Relaxed structures from a DFT study of interstitial O at the 30° Shockley partial in Ge (Fd-3m)

They can include metastable forms and reference structures, such as a clean host or a free molecule. Learned potentials proposed many of the starting structures, and made any amorphous part.

The defect in the dipole's cell (Ge576O), relaxed in r2SCAN:
577
Lattice="21.4749 -19.7064 0.976 20.3655 19.7064 -0.8394 0 0 16.0607" pbc="T T T"
Ge 12.523 9.4 -0.327
Ge 28.77 10.266 -0.279
Ge 17.226 6.149 -0.162
Ge 26.492 6.977 -0.188
Ge 26.47 9.426 -0.197
Ge 14.852 10.246 -0.218
Ge 14.876 12.723 -0.193
Ge 21.943 2.868 -0.054
Ge 17.281 3.69 -0.094
Ge 24.244 3.697 -0.081
Ge 24.188 6.15 -0.136
Ge 19.547 6.966 -0.134
Ge 19.525 9.424 -0.149
Ge 21.844 10.242 -0.145
Ge 21.85 12.701 -0.113
Ge 17.218 13.525 -0.122
Ge 24.165 13.523 -0.142
Ge 24.201 15.979 -0.075
Ge 17.276 15.987 -0.042
Ge 19.617 16.816 -0.019
Ge 19.749 -0.41 0.086
Ge 15.202 0.404 0.073
Ge 22.047 0.413 0.062
Ge 12.936 -0.427 0.154
Ge 12.971 -2.896 0.287
Ge 26.893 -2.858 0.267
Ge 29.329 -6.949 0.432
Ge 10.747 -6.294 0.461
Ge 31.663 -6.093 0.537
Ge 10.74 -3.889 0.46
Ge 31.675 -3.591 0.478
Ge 8.409 -7.011 0.586
Ge 6.139 -2.889 0.703
Ge 34.041 -2.814 0.89
Ge 6.201 -0.404 0.879
Ge 3.945 0.434 0.978
Ge 41.297 -0.418 1.115
Ge 39.016 0.427 1.177
Ge 4.232 2.892 1.204
Ge 34.264 -0.363 1.349
Ge 6.602 3.691 1.283
Ge 6.649 6.158 1.37
Ge 34.562 3.791 1.502
Ge 34.584 6.227 1.543
Ge 8.999 6.941 1.581
Ge 11.349 10.27 1.639
Ge 32.258 3.017 1.717
Ge 29.957 7.026 1.672
Ge 29.943 9.463 1.696
Ge 9.599 -0.648 1.794
Ge 11.437 2.81 1.754
Ge 13.759 3.666 1.833
Ge 13.718 6.13 1.751
Ge 27.665 6.172 1.806
Ge 16.042 6.966 1.827
Ge 16.028 9.432 1.806
Ge 25.311 10.242 1.818
Ge 25.31 12.689 1.845
Ge 18.461 2.867 1.937
Ge 25.418 2.875 1.925
Ge 20.771 3.688 1.941
Ge 27.708 3.718 1.862
Ge 20.713 6.144 1.882
Ge 23.025 6.965 1.871
Ge 23.001 9.419 1.859
Ge 18.357 10.245 1.856
Ge 18.372 12.707 1.89
Ge 20.698 13.525 1.905
Ge 30.094 -0.383 2.014
Ge 25.554 0.418 2.016
Ge 20.749 15.984 1.981
Ge 23.072 16.814 1.959
Ge 16.292 -0.423 2.13
Ge 23.255 -0.41 2.059
Ge 11.75 0.384 2.134
Ge 18.588 0.413 2.09
Ge 18.767 -16.805 2.195
Ge 21.09 -15.977 2.174
Ge 21.141 -13.518 2.249
Ge 21.072 -3.683 2.21
Ge 16.425 -2.876 2.223
Ge 23.384 -2.864 2.215
Ge 16.528 -12.674 2.308
Ge 23.467 -12.701 2.265
Ge 16.528 -10.225 2.333
Ge 23.483 -10.239 2.297
Ge 18.84 -9.41 2.293
Ge 25.813 -9.427 2.345
Ge 18.816 -6.957 2.28
Ge 25.8 -6.962 2.326
Ge 14.175 -6.158 2.347
Ge 21.129 -6.139 2.27
Ge 14.131 -3.706 2.291
Ge 28.087 -3.674 2.322
Ge 28.129 -6.141 2.41
Ge 9.58 -3.003 2.434
Ge 30.406 -2.814 2.406
Ge 32.241 0.66 2.357
Ge 30.495 -10.278 2.513
Ge 11.897 -9.449 2.457
Ge 11.882 -7.011 2.481
Ge 32.844 -6.946 2.581
Ge 7.253 -6.208 2.612
Ge 7.275 -3.771 2.656
Ge 35.191 -6.154 2.786
Ge 7.577 0.379 2.802
Ge 35.236 -3.686 2.878
Ge 37.606 -2.886 2.952
Ge 2.83 -0.42 2.98
Ge 0.547 0.424 3.042
Ge 37.893 -0.427 3.176
Ge 35.637 0.412 3.276
Ge 7.801 2.827 3.272
Ge 35.699 2.899 3.451
Ge 10.178 6.08 3.624
Ge 33.429 7.028 3.57
Ge 10.173 3.584 3.685
Ge 31.099 3.9 3.692
Ge 31.092 6.306 3.692
Ge 12.513 6.937 3.725
Ge 12.516 9.426 3.678
Ge 28.787 10.249 3.734
Ge 26.5 6.989 3.817
Ge 26.475 9.437 3.813
Ge 14.852 10.247 3.803
Ge 14.869 12.721 3.836
Ge 14.958 2.84 3.877
Ge 28.87 2.902 3.863
Ge 17.274 3.683 3.922
Ge 24.252 3.693 3.929
Ge 17.22 6.144 3.852
Ge 24.198 6.15 3.875
Ge 19.542 6.962 3.881
Ge 19.525 9.422 3.864
Ge 21.844 10.243 3.869
Ge 21.856 12.702 3.9
Ge 17.21 13.526 3.902
Ge 24.175 13.523 3.871
Ge 24.221 15.98 3.936
Ge 28.907 0.427 3.995
Ge 21.95 2.87 3.958
Ge 17.263 15.988 3.987
Ge 19.602 16.815 4.004
Ge 19.796 -0.408 4.087
Ge 26.642 -0.406 4.077
Ge 15.08 0.393 4.117
Ge 22.093 0.416 4.062
Ge 22.221 -16.81 4.173
Ge 17.636 -15.969 4.227
Ge 24.561 -15.981 4.196
Ge 17.598 -3.691 4.232
Ge 24.564 -3.689 4.248
Ge 19.9 -2.863 4.205
Ge 12.77 -0.454 4.231
Ge 17.673 -13.512 4.294
Ge 24.621 -13.52 4.276
Ge 19.989 -12.693 4.266
Ge 26.961 -12.71 4.342
Ge 19.996 -10.235 4.297
Ge 22.316 -9.419 4.301
Ge 15.348 -6.963 4.342
Ge 22.296 -6.96 4.287
Ge 17.654 -6.143 4.289
Ge 24.618 -6.147 4.318
Ge 12.972 -2.9 4.308
Ge 26.879 -2.855 4.29
Ge 13.069 -10.25 4.434
Ge 26.988 -10.24 4.368
Ge 15.369 -9.412 4.351
Ge 29.337 -6.943 4.446
Ge 29.328 -9.428 4.492
Ge 10.699 -6.163 4.484
Ge 31.675 -6.09 4.55
Ge 10.682 -3.702 4.492
Ge 31.686 -3.592 4.487
Ge 8.405 -7.011 4.601
Ge 6.181 -2.92 4.709
Ge 6.399 -0.454 4.824
Ge 34.075 -2.846 4.887
Ge 4.098 0.412 4.942
Ge 32.31 0.651 4.925
Ge 41.225 -0.419 5.174
Ge 38.939 0.424 5.25
Ge 4.255 2.881 5.207
Ge 34.447 -0.41 5.257
Ge 6.616 3.681 5.278
Ge 6.658 6.152 5.373
Ge 34.586 3.791 5.478
Ge 34.593 6.227 5.549
Ge 32.291 3.004 5.599
Ge 9.004 6.937 5.59
Ge 13.715 6.093 5.747
Ge 29.952 7.033 5.738
Ge 29.943 9.468 5.738
Ge 11.348 10.271 5.657
Ge 11.405 2.788 5.78
Ge 13.745 3.631 5.841
Ge 27.656 6.185 5.819
Ge 16.035 6.952 5.842
Ge 16.03 9.42 5.819
Ge 25.31 10.236 5.835
Ge 30.267 -0.359 5.924
Ge 18.465 2.868 5.949
Ge 25.412 2.88 5.947
Ge 27.696 3.737 5.852
Ge 20.716 6.145 5.895
Ge 23.027 6.964 5.881
Ge 23 9.417 5.872
Ge 18.359 10.237 5.868
Ge 18.375 12.699 5.902
Ge 25.305 12.683 5.867
Ge 20.702 13.522 5.916
Ge 20.775 3.689 5.954
Ge 20.755 15.981 5.989
Ge 23.082 16.813 5.965
Ge 16.329 -0.42 6.098
Ge 23.223 -0.409 6.105
Ge 18.617 0.415 6.072
Ge 25.51 0.423 6.077
Ge 18.754 -16.808 6.219
Ge 21.08 -15.977 6.196
Ge 21.069 -3.683 6.227
Ge 16.43 -2.873 6.231
Ge 23.379 -2.863 6.232
Ge 21.135 -13.518 6.267
Ge 16.534 -12.672 6.316
Ge 23.462 -12.695 6.283
Ge 16.529 -10.223 6.348
Ge 23.484 -10.234 6.313
Ge 18.841 -9.41 6.31
Ge 18.815 -6.956 6.3
Ge 25.811 -6.953 6.341
Ge 21.128 -6.139 6.288
Ge 14.137 -3.707 6.312
Ge 28.11 -3.653 6.336
Ge 11.575 0.356 6.255
Ge 11.896 -9.448 6.443
Ge 25.816 -9.42 6.363
Ge 11.886 -7.014 6.443
Ge 14.18 -6.159 6.354
Ge 28.144 -6.127 6.423
Ge 30.446 -2.8 6.424
Ge 30.497 -10.282 6.526
Ge 32.831 -6.939 6.612
Ge 7.245 -6.215 6.633
Ge 9.547 -2.995 6.583
Ge 7.252 -3.78 6.705
Ge 35.178 -6.153 6.817
Ge 35.219 -3.681 6.916
Ge 2.897 -0.42 6.935
Ge 7.39 0.413 6.926
Ge 37.58 -2.878 6.98
Ge 0.613 0.423 7.01
Ge 37.739 -0.407 7.244
Ge 9.528 -0.644 7.258
Ge 7.763 2.843 7.304
Ge 35.437 0.462 7.361
Ge 35.656 2.93 7.474
Ge 10.168 6.072 7.64
Ge 33.433 7.034 7.577
Ge 12.544 9.346 7.645
Ge 10.153 3.582 7.705
Ge 31.159 3.721 7.69
Ge 31.142 6.182 7.696
Ge 12.522 6.884 7.718
Ge 28.77 10.266 7.749
Ge 26.492 6.977 7.838
Ge 26.47 9.425 7.832
Ge 14.854 10.234 7.813
Ge 29.044 0.515 7.902
Ge 14.968 2.85 7.893
Ge 28.857 2.947 7.852
Ge 17.281 3.689 7.935
Ge 24.245 3.697 7.947
Ge 17.226 6.147 7.866
Ge 24.188 6.151 7.893
Ge 19.547 6.965 7.896
Ge 19.525 9.424 7.882
Ge 21.844 10.241 7.886
Ge 14.871 12.712 7.852
Ge 21.849 12.7 7.918
Ge 17.213 13.521 7.909
Ge 24.165 13.521 7.889
Ge 21.943 2.869 7.976
Ge 17.269 15.984 7.994
Ge 24.201 15.977 7.957
Ge 19.612 16.813 8.013
Ge 19.749 -0.409 8.116
Ge 26.761 -0.395 8.053
Ge 15.203 0.404 8.102
Ge 22.046 0.414 8.092
Ge 22.235 -16.811 8.18
Ge 17.616 -15.972 8.248
Ge 24.573 -15.985 8.2
Ge 17.59 -3.686 8.25
Ge 19.892 -2.863 8.222
Ge 12.936 -0.427 8.183
Ge 17.664 -13.513 8.312
Ge 24.627 -13.523 8.283
Ge 19.983 -12.694 8.283
Ge 19.998 -10.235 8.313
Ge 22.318 -9.416 8.317
Ge 22.304 -6.956 8.302
Ge 17.643 -6.141 8.305
Ge 24.627 -6.138 8.331
Ge 24.572 -3.677 8.259
Ge 12.971 -2.896 8.316
Ge 26.895 -2.85 8.3
Ge 26.967 -12.721 8.352
Ge 13.052 -10.228 8.446
Ge 26.989 -10.248 8.381
Ge 15.364 -9.416 8.366
Ge 15.337 -6.967 8.36
Ge 29.327 -9.438 8.506
Ge 29.334 -6.951 8.462
Ge 10.747 -6.294 8.491
Ge 10.741 -3.889 8.49
Ge 31.669 -3.585 8.544
Ge 8.409 -7.011 8.615
Ge 31.667 -6.103 8.599
Ge 6.139 -2.891 8.734
Ge 34.037 -2.82 8.924
Ge 6.2 -0.406 8.909
Ge 3.943 0.429 9.008
Ge 41.293 -0.421 9.142
Ge 39.011 0.423 9.206
Ge 4.229 2.885 9.234
Ge 6.598 3.68 9.312
Ge 34.257 -0.366 9.384
Ge 6.642 6.143 9.398
Ge 34.567 3.804 9.519
Ge 34.587 6.237 9.566
Ge 8.991 6.916 9.609
Ge 11.382 10.121 9.621
Ge 29.958 7.028 9.7
Ge 29.943 9.465 9.725
Ge 9.599 -0.65 9.824
Ge 11.436 2.808 9.783
Ge 32.266 3.032 9.75
Ge 13.717 6.124 9.775
Ge 27.665 6.175 9.834
Ge 16.029 9.423 9.836
Ge 25.312 10.238 9.85
Ge 13.759 3.662 9.861
Ge 27.708 3.723 9.887
Ge 20.713 6.144 9.913
Ge 16.042 6.959 9.858
Ge 23.025 6.964 9.902
Ge 23.001 9.418 9.889
Ge 18.356 10.243 9.886
Ge 18.37 12.705 9.92
Ge 25.311 12.687 9.876
Ge 20.697 13.524 9.935
Ge 30.054 -0.258 9.991
Ge 25.554 0.425 10.045
Ge 18.46 2.868 9.968
Ge 25.418 2.881 9.955
Ge 20.772 3.688 9.972
Ge 20.747 15.983 10.012
Ge 23.07 16.812 9.99
Ge 23.256 -0.406 10.09
Ge 18.588 0.414 10.121
Ge 18.767 -16.807 10.224
Ge 21.089 -15.978 10.203
Ge 21.072 -3.68 10.24
Ge 23.384 -2.861 10.244
Ge 16.29 -0.417 10.164
Ge 11.75 0.383 10.164
Ge 21.141 -13.518 10.278
Ge 16.531 -12.669 10.336
Ge 23.468 -12.699 10.294
Ge 23.487 -10.235 10.326
Ge 18.842 -9.407 10.323
Ge 18.818 -6.954 10.31
Ge 21.131 -6.136 10.299
Ge 14.131 -3.704 10.322
Ge 16.424 -2.871 10.255
Ge 16.53 -10.222 10.362
Ge 25.817 -9.42 10.374
Ge 25.813 -6.949 10.356
Ge 14.175 -6.157 10.377
Ge 28.146 -6.126 10.439
Ge 28.101 -3.644 10.358
Ge 30.365 -2.633 10.376
Ge 32.241 0.678 10.387
Ge 30.49 -10.312 10.537
Ge 11.897 -9.447 10.487
Ge 32.889 -7.15 10.538
Ge 11.883 -7.01 10.511
Ge 9.581 -3.005 10.464
Ge 7.253 -6.209 10.643
Ge 7.275 -3.772 10.687
Ge 35.165 -6.178 10.828
Ge 7.576 0.376 10.833
Ge 35.199 -3.695 10.923
Ge 37.58 -2.898 10.983
Ge 2.827 -0.422 11.01
Ge 0.543 0.42 11.071
Ge 37.888 -0.433 11.204
Ge 35.653 0.461 11.282
Ge 7.799 2.822 11.303
Ge 35.71 2.933 11.468
Ge 33.432 7.03 11.598
Ge 10.172 3.577 11.717
Ge 31.1 3.913 11.722
Ge 10.177 6.071 11.656
Ge 31.093 6.317 11.722
Ge 12.524 9.389 11.714
Ge 12.518 6.913 11.761
Ge 26.477 9.432 11.846
Ge 14.851 10.236 11.834
Ge 28.788 10.248 11.765
O 31.956 -4.813 11.934
Ge 14.953 2.851 11.914
Ge 28.867 2.927 11.899
Ge 17.219 6.143 11.885
Ge 24.199 6.15 11.907
Ge 19.541 6.962 11.912
Ge 26.504 6.983 11.852
Ge 19.524 9.422 11.896
Ge 21.843 10.242 11.9
Ge 14.87 12.711 11.863
Ge 21.856 12.701 11.93
Ge 17.208 13.526 11.931
Ge 24.175 13.521 11.902
Ge 28.905 0.462 12.027
Ge 21.952 2.871 11.99
Ge 17.274 3.683 11.954
Ge 24.253 3.695 11.962
Ge 17.256 15.99 12.014
Ge 24.222 15.98 11.966
Ge 19.597 16.815 12.034
Ge 19.797 -0.406 12.119
Ge 26.645 -0.392 12.109
Ge 22.095 0.417 12.095
Ge 22.216 -16.815 12.203
Ge 24.555 -15.99 12.226
Ge 19.9 -2.861 12.235
Ge 15.077 0.401 12.152
Ge 17.647 -15.954 12.255
Ge 17.679 -13.501 12.324
Ge 24.612 -13.531 12.305
Ge 19.994 -12.687 12.296
Ge 20 -10.23 12.327
Ge 22.319 -9.415 12.33
Ge 22.299 -6.957 12.316
Ge 17.655 -6.141 12.318
Ge 24.62 -6.143 12.345
Ge 17.598 -3.688 12.263
Ge 24.562 -3.684 12.277
Ge 12.972 -2.898 12.339
Ge 26.873 -2.843 12.315
Ge 12.768 -0.452 12.263
Ge 26.95 -12.732 12.371
Ge 26.971 -10.27 12.395
Ge 15.371 -9.409 12.38
Ge 15.349 -6.961 12.372
Ge 13.071 -10.248 12.463
Ge 29.307 -9.481 12.52
Ge 29.289 -7.011 12.479
Ge 31.698 -6.479 12.524
Ge 10.7 -6.164 12.516
Ge 10.683 -3.702 12.523
Ge 31.704 -3.131 12.451
Ge 8.406 -7.012 12.632
Ge 6.182 -2.92 12.739
Ge 34.125 -2.694 12.923
Ge 6.398 -0.455 12.855
Ge 4.096 0.411 12.972
Ge 32.32 0.662 12.96
Ge 41.223 -0.419 13.204
Ge 4.253 2.879 13.238
Ge 34.506 -0.304 13.295
Ge 38.938 0.425 13.276
Ge 6.615 3.677 13.309
Ge 6.655 6.145 13.404
Ge 34.59 3.795 13.509
Ge 32.29 3.014 13.628
Ge 34.595 6.23 13.58
Ge 9.003 6.926 13.623
Ge 11.354 10.229 13.702
Ge 11.405 2.791 13.815
Ge 13.707 6.111 13.802
Ge 29.953 7.034 13.771
Ge 29.943 9.469 13.77
Ge 13.741 3.644 13.885
Ge 27.7 3.729 13.903
Ge 20.716 6.145 13.926
Ge 27.659 6.179 13.86
Ge 16.034 6.952 13.876
Ge 23.027 6.964 13.913
Ge 16.027 9.418 13.852
Ge 23 9.417 13.903
Ge 18.357 10.238 13.9
Ge 25.311 10.235 13.866
Ge 18.376 12.7 13.931
Ge 25.305 12.683 13.898
Ge 20.702 13.523 13.946
Ge 30.259 -0.332 13.965
Ge 18.465 2.869 13.981
Ge 25.413 2.881 13.981
Ge 20.775 3.689 13.985
Ge 20.756 15.982 14.017
Ge 23.082 16.815 13.994
Ge 16.328 -0.418 14.129
Ge 23.227 -0.408 14.138
Ge 18.617 0.415 14.103
Ge 25.516 0.425 14.113
Ge 18.752 -16.805 14.248
Ge 21.079 -15.977 14.226
Ge 21.134 -13.517 14.298
Ge 16.536 -12.669 14.346
Ge 23.461 -12.697 14.314
Ge 23.483 -10.235 14.343
Ge 18.843 -9.408 14.34
Ge 18.816 -6.955 14.329
Ge 21.128 -6.138 14.317
Ge 14.137 -3.707 14.343
Ge 21.068 -3.682 14.258
Ge 16.429 -2.872 14.262
Ge 23.378 -2.862 14.264
Ge 11.575 0.357 14.288
Ge 16.53 -10.221 14.378
Ge 25.815 -9.424 14.391
Ge 25.804 -6.955 14.371
Ge 14.181 -6.159 14.385
Ge 28.096 -3.661 14.353
Ge 11.898 -9.451 14.475
Ge 11.887 -7.016 14.474
Ge 28.138 -6.137 14.453
Ge 30.415 -2.778 14.466
Ge 30.492 -10.298 14.561
Ge 9.548 -2.994 14.614
Ge 32.855 -7.001 14.665
Ge 7.246 -6.215 14.664
Ge 7.252 -3.78 14.735
Ge 35.178 -6.141 14.832
Ge 35.205 -3.657 14.934
Ge 37.576 -2.876 15.01
Ge 2.897 -0.418 14.966
Ge 0.611 0.424 15.039
Ge 7.39 0.415 14.957
Ge 9.528 -0.643 15.289
Ge 37.749 -0.404 15.277
Ge 7.764 2.847 15.337
Ge 35.466 0.5 15.411
Ge 35.665 2.956 15.514
Ge 33.435 7.027 15.612
Ge 10.155 3.588 15.74
Ge 31.156 3.719 15.721
Ge 10.169 6.08 15.678
Ge 31.14 6.181 15.728
Ge 12.511 6.923 15.779
Ge 14.969 2.851 15.928
Ge 28.866 2.919 15.906
Ge 29.068 0.474 15.986
Ge 26.767 -0.402 16.088
Ge 22.234 -16.81 16.211
Ge 24.573 -15.984 16.23
Ge 17.624 -15.961 16.28
Ge 17.667 -13.505 16.343
Ge 24.626 -13.523 16.314
Ge 19.986 -12.69 16.315
Ge 19.999 -10.233 16.343
Ge 22.319 -9.416 16.348
Ge 22.3 -6.957 16.332
Ge 17.644 -6.143 16.335
Ge 17.59 -3.689 16.279
Ge 24.57 -3.681 16.29
Ge 19.892 -2.865 16.253
Ge 26.967 -12.72 16.382
Ge 26.988 -10.248 16.411
Ge 15.364 -9.418 16.397
Ge 15.337 -6.968 16.39
Ge 24.622 -6.142 16.361
Ge 13.052 -10.233 16.479
Ge 29.326 -9.435 16.535
